Relaxed point defects in PbThI6 (P-31c)

Each is one defect in a periodic cell, named by the atoms that it adds and removes. Nearby atoms may have rearranged, and its site needn't be the most stable one. Unless it was free, the lattice is the bulk crystal's, which may come from another functional.

One interstitial H atom (HI36Pb6Th6, charge +1), loosely relaxed in r2SCAN+rVV10:
49
Lattice="11.6756 6.7409 0 0 13.4818 0 0 0 13.8721" pbc="T T T"
H 11.612 9.033 0.271
I 10.422 9.096 1.518
I 6.382 11.196 1.615
I 2.483 4.401 1.678
I 6.61 6.649 1.673
I 2.608 9.066 1.67
I 2.638 13.404 1.703
I 10.524 13.437 1.72
I 6.51 15.779 1.681
I 10.306 17.897 1.729
Pb 3.962 6.739 3.431
Th 3.916 11.206 3.441
Pb 7.778 13.449 3.434
Th 7.772 17.92 3.499
Th 0.109 4.611 3.574
Pb 0.049 13.307 3.59
I 9.124 10.893 4.987
I 5.182 9.046 5.237
I 5.141 13.37 5.248
I 1.294 2.341 5.251
I 5.254 4.439 5.263
I 9.005 6.629 5.279
I 1.289 6.733 5.344
I 1.417 11.151 5.308
I 9.028 15.759 5.288
I 6.535 6.781 8.621
I 2.497 9.021 8.642
I 10.276 9 8.596
I 6.503 11.141 8.575
I 10.416 13.525 8.617
I 6.325 15.807 8.646
I 10.369 17.844 8.605
I 2.516 4.375 8.719
I 2.639 13.557 8.664
Pb 3.878 6.741 10.433
Th 7.762 8.988 10.372
Pb 7.743 13.494 10.395
Th 11.66 15.696 10.421
Pb 11.592 20.15 10.38
Th 3.873 2.243 10.459
I 1.204 6.788 12.226
I 8.962 6.797 12.203
I 5.274 9.034 12.184
I 1.238 11.126 12.208
I 9.05 11.153 12.158
I 5.071 13.523 12.224
I 9.145 15.753 12.194
I 1.276 2.272 12.261
I 5.117 4.39 12.261

One interstitial H atom (HI36Pb6Th6, charge -1), loosely relaxed in r2SCAN+rVV10:
49
Lattice="11.6756 6.7409 0 0 13.4818 0 0 0 13.8721" pbc="T T T"
I 6.472 6.687 1.64
I 2.566 9.224 1.566
I 10.464 9.208 1.643
I 10.355 13.479 1.603
I 6.395 11.193 1.722
I 2.65 13.353 1.656
I 6.562 15.814 1.66
I 10.237 18.03 1.68
I 2.769 3.877 1.783
H 1.438 6.275 2.684
Pb 3.425 6.638 3.252
Th 7.7 4.57 3.447
Th 0.219 4.682 3.375
Pb 11.652 6.876 3.445
Th 3.872 11.219 3.504
Pb 7.823 13.474 3.488
I 8.971 6.75 5.232
I 5.018 9 5.216
I 1.33 11.249 5.24
I 9.312 11.28 5.206
I 9.042 15.888 5.231
I 1.232 2.368 5.298
I 5.256 4.518 5.26
I 5.111 13.419 5.266
I 1.316 6.536 5.636
I 6.536 6.808 8.614
I 10.276 9.042 8.588
I 6.521 11.145 8.592
I 2.681 13.536 8.618
I 10.443 13.556 8.646
I 6.394 15.749 8.608
I 10.39 17.872 8.612
I 2.62 4.364 8.691
I 2.518 9.058 8.667
Pb 3.89 6.731 10.433
Pb 11.664 6.759 10.372
Th 0 8.996 10.425
Th 7.784 8.989 10.389
Pb 7.784 13.479 10.413
Th 3.916 15.692 10.434
I 1.393 2.247 12.192
I 5.191 4.383 12.196
I 1.215 6.804 12.232
I 9.009 6.818 12.188
I 5.287 9.034 12.185
I 9.068 11.132 12.185
I 1.243 11.178 12.193
I 5.124 13.504 12.225
I 9.156 15.784 12.186

One interstitial H atom (HI36Pb6Th6, atomic moments summing to 0.6 μB), loosely relaxed in r2SCAN+rVV10:
49
Lattice="11.6756 6.7409 0 0 13.4818 0 0 0 13.8721" pbc="T T T"
I 6.528 6.694 1.649
I 2.607 4.269 1.742
I 2.584 9.106 1.663
I 10.404 9.135 1.68
I 6.397 11.197 1.689
I 2.672 13.43 1.671
I 10.512 13.492 1.713
I 6.503 15.831 1.668
I 10.26 17.975 1.664
H 0.989 6.32 2.485
Th 7.756 4.526 3.447
Pb 3.845 6.725 3.443
Th 0.068 4.503 3.507
Pb 11.659 6.776 3.457
Th 3.877 11.241 3.457
Pb 7.78 13.49 3.472
I 8.977 6.717 5.227
I 5.125 9.063 5.235
I 5.147 13.413 5.247
I 9.037 15.851 5.236
I 1.275 2.3 5.308
I 5.272 4.491 5.261
I 1.379 11.222 5.252
I 9.19 11.257 5.272
I 1.291 6.632 5.395
I 6.545 6.811 8.62
I 2.521 9.034 8.639
I 10.275 9.031 8.598
I 6.508 11.141 8.607
I 2.688 13.532 8.615
I 10.47 13.543 8.624
I 6.395 15.773 8.609
I 10.392 17.86 8.61
I 2.605 4.389 8.655
Pb 3.894 6.735 10.428
Pb 11.668 6.74 10.374
Th 0.012 8.985 10.416
Th 7.786 8.992 10.402
Pb 7.788 13.485 10.392
Th 3.901 15.711 10.415
I 1.387 2.248 12.191
I 5.181 4.383 12.2
I 1.221 6.798 12.225
I 9.007 6.803 12.185
I 5.283 9.036 12.188
I 9.068 11.148 12.191
I 1.262 11.158 12.197
I 5.127 13.525 12.197
I 9.174 15.755 12.195
